Relaxed surfaces of Sc4Te2KAs3 (R-3m)

Miller indices refer to the conventional cell with roughly a = 4.0 Å, c = 107.2 Å. A slab's termination, or an adsorbate's site, needn't be the most stable one. Unless it was free, the lattice is the bulk crystal's, which may come from another functional.

A (0001) slab with ScTe2 beyond the crystal's formula (As6K2Sc9Te6), relaxed in r2SCAN:
23
Lattice="4.0011 0 0 -2.0006 3.4651 0 0 0 54.5984" pbc="T T F"
Te 0 0 7.681
Sc 2.001 1.155 9.418
Te 0 2.31 11.215
K 0 0 13.749
Te 2.001 1.155 16.315
Sc 0 2.31 18.059
As 0 0 19.592
Sc 2.001 1.155 21.141
As 0 2.31 22.679
Sc 0 0 24.222
As 2.001 1.155 25.76
Sc 0 2.31 27.299
As 0 0 28.839
Sc 2.001 1.155 30.377
As 0 2.31 31.92
Sc 0 0 33.457
As 2.001 1.155 35.007
Sc 0 2.31 36.54
Te 0 0 38.283
K 2.001 1.155 40.849
Te 0 2.31 43.383
Sc 0 0 45.18
Te 2.001 1.155 46.917

A (0001) slab with K4Sc2Te8 beyond the crystal's formula (As12K8Sc18Te16), relaxed in r2SCAN:
54
Lattice="4.0011 0 0 0 6.9302 0 0 0 64.7381" pbc="T T F"
Te 1.989 3.295 7.608
Te 1.989 5.965 7.588
K 3.993 4.629 10.183
K 2 1.157 10.319
Te 3.999 2.315 12.843
Te 1.997 5.762 12.84
Sc 1.998 3.463 14.578
Sc 3.998 6.925 14.566
Te 1.998 1.15 16.308
Te 3.999 4.618 16.312
K 3.999 2.306 18.858
K 1.999 5.773 18.86
Te 1.999 3.462 21.382
Te 4 6.928 21.383
Sc 2 1.153 23.133
Sc 4 4.618 23.133
As 4 2.308 24.657
As 2 5.773 24.657
Sc 2 3.464 26.213
Sc 4.001 6.929 26.213
As 2 1.154 27.746
As 4.001 4.619 27.746
Sc 0 2.309 29.292
Sc 2 5.775 29.292
As 0 0 30.829
As 2 3.465 30.829
Sc 2.001 1.155 32.369
Sc 0 4.62 32.369
As 0 2.31 33.91
As 2.001 5.776 33.91
Sc 0 0.001 35.446
Sc 2.001 3.466 35.446
As 2.001 1.156 36.992
As 0 4.621 36.992
Sc 0.001 2.311 38.525
Sc 2.001 5.776 38.525
As 0.001 0.002 40.081
As 2.001 3.467 40.081
Sc 2.001 1.157 41.605
Sc 0.001 4.622 41.605
Te 0.001 2.312 43.355
Te 2.002 5.778 43.356
K 0.002 0.004 45.88
K 2.002 3.467 45.878
Te 2.004 1.16 48.43
Te 0.003 4.622 48.426
Sc 0.003 2.315 50.172
Sc 2.003 5.777 50.16
Te 2.004 3.478 51.898
Te 0.002 6.925 51.895
K 2.001 1.153 54.419
K 0.009 4.612 54.555
Te 2.012 5.945 57.13
Te 2.012 3.275 57.15

A (0001) slab with K2Sc2Te4 beyond the crystal's formula (As12K6Sc18Te12), relaxed in r2SCAN:
48
Lattice="4.0011 0 0 0 6.9302 0 0 0 59.7077" pbc="T T F"
K 0 0.016 8.116
Te 0 4.559 10.302
Te 2.001 1.205 10.354
Sc 2.001 5.756 12.023
Sc 0 2.322 12.096
Te 2.001 3.475 13.814
Te 0 6.915 13.78
K 2.001 1.146 16.337
K 0 4.625 16.357
Te 0 2.307 18.866
Te 2.001 5.775 18.87
Sc 0 -0.001 20.621
Sc 2.001 3.463 20.618
As 2.001 1.154 22.143
As 0 4.619 22.142
Sc 0 2.31 23.699
Sc 2.001 5.774 23.699
As 2.001 3.464 25.231
As 0 6.929 25.231
Sc 2.001 1.155 26.778
Sc 0 4.62 26.778
As 0 2.31 28.314
As 2.001 5.775 28.314
Sc 0 0 29.854
Sc 2.001 3.465 29.854
As 2.001 1.155 31.394
As 0 4.62 31.394
Sc 0 2.31 32.93
Sc 2.001 5.776 32.93
As 0 0.001 34.476
As 2.001 3.466 34.476
Sc 2.001 1.155 36.009
Sc 0 4.621 36.009
As 0 2.311 37.564
As 2.001 5.777 37.565
Sc 0 0.002 39.09
Sc 2.001 3.466 39.087
Te 2.001 1.158 40.841
Te 0 4.62 40.837
K 0 2.319 43.37
K 2.001 5.771 43.351
Te 2.001 3.481 45.928
Te 0 6.92 45.894
Sc 2.001 1.143 47.611
Sc 0 4.639 47.685
Te 0 2.26 49.354
Te 2.001 5.836 49.406
K 2.001 3.449 51.592

A (0001) slab with As6Sc6 beyond the crystal's formula (As24K6Sc30Te12), relaxed in r2SCAN:
72
Lattice="4.0011 0 0 0 6.9302 0 0 0 78.1314" pbc="T T F"
K 0 0.01 8.1
Te 2.001 1.209 10.316
Te 0 4.561 10.268
Sc 2.001 5.76 12.004
Sc 0 2.323 12.067
As 2.001 3.47 13.575
As 0 6.923 13.558
Sc 2.001 1.147 15.115
Sc 0 4.626 15.121
As 0 2.308 16.653
As 2.001 5.774 16.655
Sc 0 0.001 18.201
Sc 2.001 3.462 18.198
As 2.001 1.154 19.737
As 0 4.619 19.737
Sc 0 2.31 21.278
Sc 2.001 5.774 21.277
As 0 -0.001 22.818
As 2.001 3.464 22.818
Sc 2.001 1.154 24.354
Sc 0 4.62 24.354
As 0 2.31 25.901
As 2.001 5.775 25.901
Sc 0 0 27.433
Sc 2.001 3.465 27.433
As 2.001 1.155 28.989
As 0 4.62 28.99
Sc 0 2.31 30.511
Sc 2.001 5.775 30.511
Te 0 0 32.263
Te 2.001 3.465 32.263
K 2.001 1.155 34.78
K 0 4.62 34.779
Te 0 2.31 37.333
Te 2.001 5.775 37.333
Sc 0 0 39.066
Sc 2.001 3.465 39.066
Te 2.001 1.155 40.798
Te 0 4.62 40.798
K 0 2.31 43.352
K 2.001 5.775 43.352
Te 0 0 45.869
Te 2.001 3.465 45.869
Sc 2.001 1.155 47.62
Sc 0 4.62 47.62
As 0 2.31 49.142
As 2.001 5.775 49.142
Sc 0 0 50.698
Sc 2.001 3.466 50.699
As 2.001 1.156 52.231
As 0 4.62 52.23
Sc 0 2.311 53.777
Sc 2.001 5.776 53.777
As 0 0.001 55.313
As 2.001 3.466 55.314
Sc 2.001 1.156 56.854
Sc 0 4.62 56.854
As 0 2.311 58.395
As 2.001 5.776 58.395
Sc 2.001 3.468 59.933
Sc 0 6.929 59.93
As 2.001 1.156 61.476
As 0 4.622 61.478
Sc 0 2.304 63.01
Sc 2.001 5.783 63.017
As 0 0.008 64.573
As 2.001 3.46 64.556
Sc 2.001 1.171 66.127
Sc 0 4.607 66.064
Te 2.001 5.722 67.815
Te 0 2.369 67.863
K 0 6.92 70.032

A (0001) slab with As6Sc7Te2 beyond the crystal's formula (As12K2Sc15Te6), relaxed in r2SCAN:
35
Lattice="4.0011 0 0 -2.0006 3.4651 0 0 0 73.101" pbc="T T F"
Te 0 0 7.746
Sc 2.001 1.155 9.47
As 0 2.31 11.065
Sc 0 0 12.577
As 2.001 1.155 14.142
Sc 0 2.31 15.667
As 0 0 17.221
Sc 2.001 1.155 18.752
As 0 2.31 20.304
Sc 0 0 21.835
As 2.001 1.155 23.388
Sc 0 2.31 24.918
As 0 0 26.477
Sc 2.001 1.155 27.998
Te 0 2.31 29.75
K 0 0 32.264
Te 2.001 1.155 34.818
Sc 0 2.31 36.551
Te 0 0 38.283
K 2.001 1.155 40.837
Te 0 2.31 43.351
Sc 0 0 45.103
As 2.001 1.155 46.624
Sc 0 2.31 48.183
As 0 0 49.713
Sc 2.001 1.155 51.266
As 0 2.31 52.797
Sc 0 0 54.349
As 2.001 1.155 55.88
Sc 0 2.31 57.434
As 0 0 58.959
Sc 2.001 1.155 60.524
As 0 2.31 62.036
Sc 0 0 63.631
Te 2.001 1.155 65.355

A (0001) slab with As3KSc2Te2 beyond the crystal's formula (As24K8Sc30Te16), relaxed in r2SCAN:
78
Lattice="4.0011 0 0 0 6.9302 0 0 0 83.2407" pbc="T T F"
Te 1.974 3.301 7.618
Te 1.973 5.967 7.596
K 3.981 4.632 10.211
K 1.996 1.16 10.344
Te 3.993 2.321 12.852
Te 1.99 5.769 12.851
Sc 3.991 0.002 14.59
Sc 1.992 3.469 14.6
As 1.992 1.157 16.127
As 3.992 4.623 16.129
Sc 3.992 2.313 17.676
Sc 1.992 5.78 17.677
As 3.993 0.004 19.215
As 1.992 3.469 19.216
Sc 1.992 1.16 20.759
Sc 3.993 4.624 20.758
As 3.993 2.315 22.297
As 1.993 5.78 22.297
Sc 3.994 0.005 23.836
Sc 1.993 3.47 23.836
As 1.993 1.161 25.376
As 3.994 4.626 25.376
Sc 3.994 2.316 26.912
Sc 1.994 5.781 26.912
As 3.995 0.006 28.458
As 1.994 3.471 28.458
Sc 1.994 1.162 29.99
Sc 3.995 4.627 29.99
As 3.995 2.317 31.546
As 1.995 5.782 31.546
Sc 3.995 0.007 33.068
Sc 1.995 3.472 33.068
Te 1.995 1.162 34.819
Te 3.996 4.627 34.819
K 3.998 2.314 37.335
K 1.998 5.779 37.335
Te 0 0 39.888
Te 2 3.465 39.888
Sc 2.001 1.155 41.62
Sc 0 4.62 41.62
Te 0 2.31 43.353
Te 2.001 5.775 43.353
K 2.004 3.461 45.906
K 0.003 6.926 45.906
Te 2.006 1.148 48.422
Te 0.005 4.613 48.422
Sc 0.006 2.303 50.173
Sc 2.006 5.768 50.173
As 2.007 3.458 51.694
As 0.006 6.924 51.694
Sc 2.007 1.148 53.25
Sc 0.006 4.614 53.251
As 0.007 2.304 54.782
As 2.007 5.769 54.782
Sc 2.007 3.459 56.329
Sc 0.007 6.924 56.329
As 2.008 1.15 57.864
As 0.007 4.615 57.864
Sc 0.008 2.305 59.405
Sc 2.008 5.77 59.405
As 2.008 3.46 60.944
As 0.008 6.926 60.944
Sc 2.009 1.15 62.482
Sc 0.008 4.616 62.482
As 0.009 2.306 64.025
As 2.009 5.771 64.025
Sc 2.01 3.461 65.563
Sc 0.009 6.928 65.564
As 2.01 1.153 67.113
As 0.009 4.617 67.111
Sc 2.009 5.771 68.641
Sc 0.01 2.309 68.651
Te 2.011 3.471 70.389
Te 0.008 6.919 70.389
K 2.005 1.15 72.897
K 0.02 4.609 73.03
Te 2.028 3.273 75.645
Te 2.027 5.939 75.623
